Relaxed surfaces of Hf5TaGe4 (P4/m)

Miller indices refer to the conventional cell with roughly a = 7.0 Å, c = 3.6 Å. A slab's termination, or an adsorbate's site, needn't be the most stable one. Unless it was free, the lattice is the bulk crystal's, which may come from another functional.

A (121) slab (32 Ge, 40 Hf and 8 Ta atoms), relaxed in RPBE:
80
Lattice="10.3469 0 0 4.873 15.1115 0 0 0 24.7074" pbc="T T F"
Hf 5.333 14.927 7.789
Ge 10.96 4.454 8.221
Ge 4.597 0.654 8.259
Ge 12.219 8.218 8.266
Ge 8.249 12.009 8.279
Hf 7.303 1.089 8.537
Hf 4.592 8.687 8.548
Ge 13.365 13.514 8.536
Ge 5.732 5.951 8.631
Hf 2.277 2.114 8.78
Ge 9.777 2.179 8.814
Hf 9.935 9.699 8.785
Ta 5.324 3.255 8.932
Hf 8.037 4.39 8.866
Ge 7.062 9.799 8.878
Ta 12.897 10.818 8.946
Hf 5.338 12.011 8.93
Hf 2.954 5.66 9.162
Hf 10.586 13.224 9.195
Hf 7.57 14.222 9.782
Hf 10.488 6.61 9.913
Hf 7.353 7.722 10.666
Hf 10.123 0.15 10.76
Ge 3.385 3.563 10.848
Ge 4.581 7.268 10.886
Ge 11.006 11.12 10.868
Ge 12.212 14.839 10.895
Hf 4.996 1.185 11.075
Ta 7.906 2.451 11.139
Hf 12.616 8.762 11.076
Hf 10.849 3.621 11.154
Ta 5.208 9.994 11.187
Hf 8.144 11.223 11.171
Ge 8.581 5.166 11.362
Ge 9.727 8.857 11.433
Ge 2.145 1.314 11.479
Hf 5.747 4.786 11.478
Hf 13.367 12.35 11.498
Ge 5.848 12.703 11.474
Hf 2.688 5.797 12.305
Hf 10.396 13.34 12.402
Ge 6.065 2.712 13.228
Ge 7.236 6.434 13.234
Hf 10.063 6.787 13.209
Hf 7.337 14.351 13.229
Ge 3.356 10.28 13.275
Ge 14.85 13.971 13.345
Hf 4.94 7.914 13.536
Ta 7.876 9.143 13.521
Hf 7.708 0.404 13.553
Ta 10.651 1.574 13.568
Hf 3.215 2.84 13.632
Hf 10.815 10.375 13.631
Ge 11.219 4.298 13.812
Ge 12.425 8.017 13.84
Ge 8.503 11.869 13.821
Ge 4.826 0.462 13.859
Hf 8.435 3.875 13.947
Hf 5.731 11.415 14.041
Hf 12.943 12.527 14.794
Hf 5.514 4.915 14.926
Hf 2.498 5.913 15.513
Hf 10.13 13.477 15.546
Ta 2.887 0.77 15.775
Hf 7.746 7.125 15.778
Ta 10.534 8.318 15.761
Ge 6.022 9.338 15.829
Hf 5.046 14.746 15.842
Ge 8.78 1.847 15.893
Hf 5.934 1.911 15.927
Hf 3.149 9.438 15.922
Ge 7.352 13.186 16.076
Hf 11.255 2.936 16.17
Ge 10.065 5.623 16.172
Hf 8.492 10.45 16.16
Ge 3.614 3.372 16.448
Ge 4.835 7.128 16.428
Ge 11.212 10.919 16.442
Ge 12.471 14.683 16.487
Hf 7.751 4.21 16.918

A (121) slab with H added as an adsorbate (32 Ge, 1 H, 40 Hf and 8 Ta atoms), relaxed in RPBE with the first 41 atoms held:
81
Lattice="10.3469 0 0 4.873 15.1115 0 0 0 24.7074" pbc="T T F"
Hf 5.333 14.927 6.539
Ge 4.597 0.654 7.009
Ge 10.96 4.454 6.971
Ge 12.219 8.218 7.016
Ge 8.249 12.009 7.029
Hf 7.303 1.089 7.287
Hf 4.592 8.687 7.298
Ge 13.365 13.514 7.286
Ge 5.732 5.951 7.381
Hf 2.277 2.114 7.53
Hf 9.935 9.699 7.535
Ge 9.777 2.179 7.564
Hf 8.037 4.39 7.616
Ge 7.062 9.799 7.628
Ta 5.324 3.255 7.682
Ta 12.897 10.818 7.696
Hf 5.338 12.011 7.68
Hf 2.954 5.66 7.912
Hf 10.586 13.224 7.945
Hf 7.57 14.222 8.532
Hf 10.488 6.61 8.663
Hf 7.353 7.722 9.416
Hf 10.123 0.15 9.51
Ge 3.385 3.563 9.598
Ge 4.581 7.268 9.636
Ge 11.006 11.12 9.618
Ge 12.212 14.839 9.645
Hf 4.996 1.185 9.825
Hf 12.616 8.762 9.826
Ta 7.906 2.451 9.889
Hf 10.849 3.621 9.904
Ta 5.208 9.994 9.937
Hf 8.144 11.223 9.921
Ge 8.581 5.166 10.112
Ge 2.145 1.314 10.229
Hf 5.747 4.786 10.228
Ge 9.727 8.857 10.183
Hf 13.367 12.35 10.248
Ge 5.848 12.703 10.224
Hf 2.688 5.797 11.055
Hf 10.396 13.34 11.152
Ge 6.063 2.71 11.978
Ge 7.236 6.438 11.981
Hf 10.067 6.79 11.955
Ge 3.357 10.277 12.025
Hf 7.335 14.353 11.98
Ge 14.849 13.973 12.096
Hf 7.708 0.405 12.303
Ta 10.649 1.579 12.318
Hf 4.95 7.914 12.293
Ta 7.878 9.145 12.275
Hf 3.214 2.841 12.386
Hf 10.81 10.374 12.387
Ge 4.823 0.462 12.607
Ge 11.218 4.3 12.563
Ge 12.433 8.014 12.587
Ge 8.503 11.874 12.565
Hf 8.429 3.882 12.695
Hf 5.732 11.415 12.797
Hf 12.944 12.528 13.542
Hf 5.5 4.914 13.664
Hf 2.508 5.92 14.265
Hf 10.129 13.476 14.295
Ta 2.891 0.769 14.53
Hf 7.755 7.113 14.522
Ta 10.526 8.332 14.52
Ge 8.779 1.853 14.641
Ge 6.029 9.339 14.575
Hf 5.048 14.751 14.592
Hf 5.93 1.907 14.676
Hf 3.138 9.437 14.676
Ge 7.352 13.191 14.835
Hf 11.26 2.93 14.922
Ge 10.075 5.604 14.888
Hf 8.481 10.498 14.915
Ge 3.613 3.374 15.204
Ge 4.841 7.128 15.188
Ge 11.213 10.941 15.197
Ge 12.474 14.683 15.232
H 8.938 8.577 15.646
Hf 7.736 4.224 15.657

A (121) slab with H added as an adsorbate (32 Ge, 1 H, 40 Hf and 8 Ta atoms), relaxed in RPBE with the first 41 atoms held:
81
Lattice="10.3469 0 0 4.873 15.1115 0 0 0 24.7074" pbc="T T F"
Hf 5.333 14.927 6.539
Ge 4.597 0.654 7.009
Ge 10.96 4.454 6.971
Ge 12.219 8.218 7.016
Ge 8.249 12.009 7.029
Hf 7.303 1.089 7.287
Hf 4.592 8.687 7.298
Ge 13.365 13.514 7.286
Ge 5.732 5.951 7.381
Hf 2.277 2.114 7.53
Hf 9.935 9.699 7.535
Ge 9.777 2.179 7.564
Hf 8.037 4.39 7.616
Ge 7.062 9.799 7.628
Ta 5.324 3.255 7.682
Ta 12.897 10.818 7.696
Hf 5.338 12.011 7.68
Hf 2.954 5.66 7.912
Hf 10.586 13.224 7.945
Hf 7.57 14.222 8.532
Hf 10.488 6.61 8.663
Hf 7.353 7.722 9.416
Hf 10.123 0.15 9.51
Ge 3.385 3.563 9.598
Ge 4.581 7.268 9.636
Ge 11.006 11.12 9.618
Ge 12.212 14.839 9.645
Hf 4.996 1.185 9.825
Hf 12.616 8.762 9.826
Ta 7.906 2.451 9.889
Hf 10.849 3.621 9.904
Ta 5.208 9.994 9.937
Hf 8.144 11.223 9.921
Ge 8.581 5.166 10.112
Ge 2.145 1.314 10.229
Hf 5.747 4.786 10.228
Ge 9.727 8.857 10.183
Hf 13.367 12.35 10.248
Ge 5.848 12.703 10.224
Hf 2.688 5.797 11.055
Hf 10.396 13.34 11.152
Ge 6.069 2.72 11.987
Ge 7.233 6.438 11.987
Hf 10.06 6.789 11.962
Ge 3.353 10.278 12.021
Hf 7.33 14.352 11.983
Ge 14.84 13.978 12.085
Hf 7.69 0.402 12.318
Ta 10.645 1.579 12.311
Hf 4.939 7.919 12.288
Ta 7.872 9.152 12.27
Hf 3.222 2.845 12.387
Hf 10.805 10.373 12.382
Ge 4.822 0.467 12.551
Ge 11.219 4.301 12.564
Ge 12.423 8.018 12.59
Ge 8.504 11.883 12.571
Hf 8.437 3.88 12.702
Hf 5.725 11.422 12.792
Hf 12.934 12.523 13.526
Hf 5.515 4.915 13.685
Hf 2.499 5.917 14.262
Hf 10.094 13.561 14.357
Ta 2.936 0.764 14.544
Hf 7.75 7.14 14.525
Ta 10.532 8.327 14.517
Ge 8.772 1.847 14.649
Ge 6.021 9.346 14.579
Hf 5.042 14.751 14.573
Hf 5.899 1.861 14.687
Hf 3.14 9.455 14.671
Ge 7.313 13.154 14.782
Hf 11.249 2.927 14.913
Ge 10.065 5.628 14.928
Hf 8.493 10.458 14.909
Ge 3.601 3.399 15.192
Ge 4.833 7.136 15.177
Ge 11.205 10.949 15.186
Ge 12.518 14.671 15.224
H 4.637 0.298 15.421
Hf 7.755 4.207 15.667

A (121) slab with OH added as an adsorbate (32 Ge, 1 H, 40 Hf, 1 O and 8 Ta atoms), relaxed in RPBE with the first 41 atoms held:
82
Lattice="10.3469 0 0 4.873 15.1115 0 0 0 24.7074" pbc="T T F"
Hf 5.333 14.927 6.539
Ge 4.597 0.654 7.009
Ge 10.96 4.454 6.971
Ge 12.219 8.218 7.016
Ge 8.249 12.009 7.029
Hf 7.303 1.089 7.287
Hf 4.592 8.687 7.298
Ge 13.365 13.514 7.286
Ge 5.732 5.951 7.381
Hf 2.277 2.114 7.53
Hf 9.935 9.699 7.535
Ge 9.777 2.179 7.564
Hf 8.037 4.39 7.616
Ge 7.062 9.799 7.628
Ta 5.324 3.255 7.682
Ta 12.897 10.818 7.696
Hf 5.338 12.011 7.68
Hf 2.954 5.66 7.912
Hf 10.586 13.224 7.945
Hf 7.57 14.222 8.532
Hf 10.488 6.61 8.663
Hf 7.353 7.722 9.416
Hf 10.123 0.15 9.51
Ge 3.385 3.563 9.598
Ge 4.581 7.268 9.636
Ge 11.006 11.12 9.618
Ge 12.212 14.839 9.645
Hf 4.996 1.185 9.825
Hf 12.616 8.762 9.826
Ta 7.906 2.451 9.889
Hf 10.849 3.621 9.904
Ta 5.208 9.994 9.937
Hf 8.144 11.223 9.921
Ge 8.581 5.166 10.112
Ge 2.145 1.314 10.229
Hf 5.747 4.786 10.228
Ge 9.727 8.857 10.183
Hf 13.367 12.35 10.248
Ge 5.848 12.703 10.224
Hf 2.688 5.797 11.055
Hf 10.396 13.34 11.152
Ge 6.054 2.702 12.006
Ge 7.236 6.435 11.998
Hf 10.057 6.788 11.964
Ge 3.359 10.278 12.021
Hf 7.341 14.354 11.981
Ge 14.85 13.973 12.09
Hf 7.69 0.38 12.298
Ta 10.652 1.572 12.313
Hf 4.94 7.916 12.281
Ta 7.879 9.143 12.277
Hf 3.205 2.843 12.372
Hf 10.813 10.38 12.38
Ge 4.828 0.47 12.63
Ge 11.212 4.307 12.558
Ge 12.421 8.02 12.586
Ge 8.504 11.874 12.574
Hf 8.429 3.871 12.671
Hf 5.734 11.421 12.791
Hf 12.952 12.521 13.535
Hf 5.512 4.927 13.672
Hf 2.492 5.925 14.265
Hf 10.146 13.48 14.296
Ta 2.88 0.79 14.514
Ge 8.807 1.802 14.524
Ta 10.53 8.332 14.51
Hf 7.743 7.134 14.55
Ge 6.022 9.348 14.578
Hf 5.054 14.711 14.596
Hf 3.146 9.441 14.668
Hf 5.92 1.926 14.827
Ge 7.371 13.203 14.837
Hf 11.224 2.971 14.925
Hf 8.491 10.46 14.914
Ge 10.081 5.659 14.976
Ge 3.569 3.41 15.165
Ge 4.836 7.139 15.168
Ge 11.211 10.928 15.191
Ge 12.501 14.652 15.223
Hf 7.85 4.092 15.707
O 6.603 2.812 16.815
H 5.823 3.143 17.293

A (121) slab with OH added as an adsorbate (32 Ge, 1 H, 40 Hf, 1 O and 8 Ta atoms), relaxed in RPBE with the first 41 atoms held:
82
Lattice="10.3469 0 0 4.873 15.1115 0 0 0 24.7074" pbc="T T F"
Hf 5.333 14.927 6.539
Ge 4.597 0.654 7.009
Ge 10.96 4.454 6.971
Ge 12.219 8.218 7.016
Ge 8.249 12.009 7.029
Hf 7.303 1.089 7.287
Hf 4.592 8.687 7.298
Ge 13.365 13.514 7.286
Ge 5.732 5.951 7.381
Hf 2.277 2.114 7.53
Hf 9.935 9.699 7.535
Ge 9.777 2.179 7.564
Hf 8.037 4.39 7.616
Ge 7.062 9.799 7.628
Ta 5.324 3.255 7.682
Ta 12.897 10.818 7.696
Hf 5.338 12.011 7.68
Hf 2.954 5.66 7.912
Hf 10.586 13.224 7.945
Hf 7.57 14.222 8.532
Hf 10.488 6.61 8.663
Hf 7.353 7.722 9.416
Hf 10.123 0.15 9.51
Ge 3.385 3.563 9.598
Ge 4.581 7.268 9.636
Ge 11.006 11.12 9.618
Ge 12.212 14.839 9.645
Hf 4.996 1.185 9.825
Hf 12.616 8.762 9.826
Ta 7.906 2.451 9.889
Hf 10.849 3.621 9.904
Ta 5.208 9.994 9.937
Hf 8.144 11.223 9.921
Ge 8.581 5.166 10.112
Ge 2.145 1.314 10.229
Hf 5.747 4.786 10.228
Ge 9.727 8.857 10.183
Hf 13.367 12.35 10.248
Ge 5.848 12.703 10.224
Hf 2.688 5.797 11.055
Hf 10.396 13.34 11.152
Ge 6.063 2.72 11.992
Ge 7.235 6.424 12.004
Hf 10.06 6.784 11.961
Ge 3.355 10.28 12.023
Hf 7.335 14.353 11.982
Ge 14.845 13.975 12.092
Hf 7.7 0.401 12.306
Ta 10.653 1.574 12.315
Hf 4.943 7.919 12.28
Ta 7.877 9.142 12.274
Hf 3.211 2.842 12.379
Hf 10.811 10.377 12.379
Ge 4.825 0.465 12.61
Ge 11.218 4.3 12.562
Ge 12.423 8.015 12.591
Ge 8.5 11.872 12.572
Hf 8.447 3.862 12.669
Hf 5.728 11.424 12.791
Hf 12.944 12.527 13.543
Hf 5.512 4.92 13.7
Hf 2.501 5.91 14.264
Hf 10.132 13.481 14.298
Ta 2.878 0.771 14.521
Hf 7.744 7.141 14.546
Ta 10.526 8.325 14.511
Ge 8.78 1.831 14.631
Ge 6.017 9.35 14.579
Hf 5.044 14.73 14.591
Hf 5.922 1.908 14.685
Hf 3.145 9.443 14.669
Ge 7.356 13.188 14.824
Hf 11.251 2.935 14.921
Ge 10.075 5.635 14.912
Hf 8.49 10.454 14.911
Ge 3.608 3.375 15.19
Ge 4.827 7.141 15.168
Ge 11.207 10.924 15.191
Ge 12.48 14.685 15.231
Hf 7.827 4.183 15.845
O 7.439 4.202 17.738
H 6.91 4.319 18.534
